Relaxed point defects in PaVO5 (Pbcm)

Each is one defect in a periodic cell, named by the atoms that it adds and removes. Nearby atoms may have rearranged, and its site needn't be the most stable one. Unless it was free, the lattice is the bulk crystal's, which may come from another functional.

One O vacancy (O79Pa16V16, net moment 1.7 μB), relaxed in PBEsol:
111
Lattice="-8.3437 0 7.2382 8.3437 0 7.2382 0 12.325 14.4764" pbc="T T T"
Pa -0.057 0.378 1.811
O 0.026 1.274 3.917
O -0.047 3.472 5.475
O -4.168 1.287 6.94
O -0.063 1.325 6.927
O 4.247 1.314 6.939
V -4.132 3.082 7.239
O -2.183 3.082 7.239
V -0.532 3.082 7.239
O -0.062 4.84 7.551
O -2.143 0.349 9.044
Pa -0.058 0.367 9.047
O 2.026 0.413 9.002
Pa 4.112 0.39 9.045
O 6.206 0.373 9.03
O -0.047 2.693 9.004
O 4.301 2.69 9.023
O -6.308 0.333 9.08
Pa -4.23 0.351 9.077
O -4.128 2.652 9.097
Pa 0.05 6.547 9.056
O 4.255 4.9 10.533
O -4.108 4.877 10.574
O 0.026 4.891 10.561
O 2.028 3.089 10.724
V 0.444 3.09 10.83
V 4.652 3.094 10.849
V -7.899 3.075 10.886
V -3.691 3.071 10.868
O -2.101 3.079 10.863
O 6.243 3.086 10.854
O -6.315 3.076 10.993
O 0.072 1.28 11.137
O 4.236 1.288 11.144
O -4.089 1.265 11.184
O -0.085 7.442 11.161
O 4.215 3.513 12.62
O 2.036 5.832 12.637
Pa 4.113 5.814 12.641
O -4.043 3.475 12.695
O 0.21 3.478 12.666
O -6.318 5.752 12.714
Pa -4.231 5.775 12.672
O -2.138 5.792 12.687
Pa -0.057 5.787 12.668
O 6.201 5.816 12.674
O -0.12 9.651 12.669
O 0.143 1.309 14.178
O -4.265 7.437 14.176
O -0.08 7.433 14.183
O 4.094 7.447 14.186
V -3.579 3.083 14.478
O -1.99 3.082 14.477
V 0.579 3.082 14.477
O 2.225 3.082 14.477
O -2.08 9.245 14.478
V -0.494 9.245 14.478
O 2.081 9.245 14.478
V 3.668 9.245 14.478
O -4.097 4.851 14.778
O 0.143 4.856 14.778
O 4.176 4.878 14.778
O -0.081 11.057 14.772
O 0.21 2.686 16.289
O -6.215 6.489 16.27
Pa -4.115 6.541 16.273
O -2.024 6.504 16.269
Pa 0.058 6.54 16.292
O 2.143 6.529 16.31
O 6.3 6.532 16.294
Pa 4.225 6.558 16.305
O -4.301 8.841 16.278
O -0.12 8.839 16.286
O 4.037 8.844 16.297
O 0.072 4.885 17.818
O -4.265 11.048 17.784
O -0.085 11.048 17.794
O 4.092 11.041 17.817
O -6.268 9.242 18.086
V -4.681 9.249 18.085
O -2.088 9.244 18.091
V -0.501 9.245 18.092
O 2.076 9.248 18.108
V 3.663 9.241 18.109
O 6.256 9.245 18.103
V 7.843 9.245 18.101
O -4.251 7.449 18.377
O -0.079 7.441 18.395
O 4.079 7.442 18.41
Pa -0.058 5.798 19.907
O -4.307 9.646 19.897
O -0.125 9.648 19.904
O 4.043 9.649 19.916
Pa -4.119 11.932 19.889
Pa 0.05 11.943 19.899
Pa 4.229 11.948 19.921
O -6.201 11.961 19.884
O -2.044 11.958 19.899
O 2.129 12.001 19.924
O 6.32 11.986 19.924
O -0.069 7.436 21.426
O -2.077 9.245 21.716
V -0.49 9.245 21.716
O 2.074 9.245 21.716
V 3.661 9.245 21.716
O -4.249 11.043 22.008
O -0.07 11.054 22.006
O 4.079 11.053 22.018
O -0.125 8.842 23.528
O -0.079 11.049 25.036
Pa 0.058 11.95 27.139
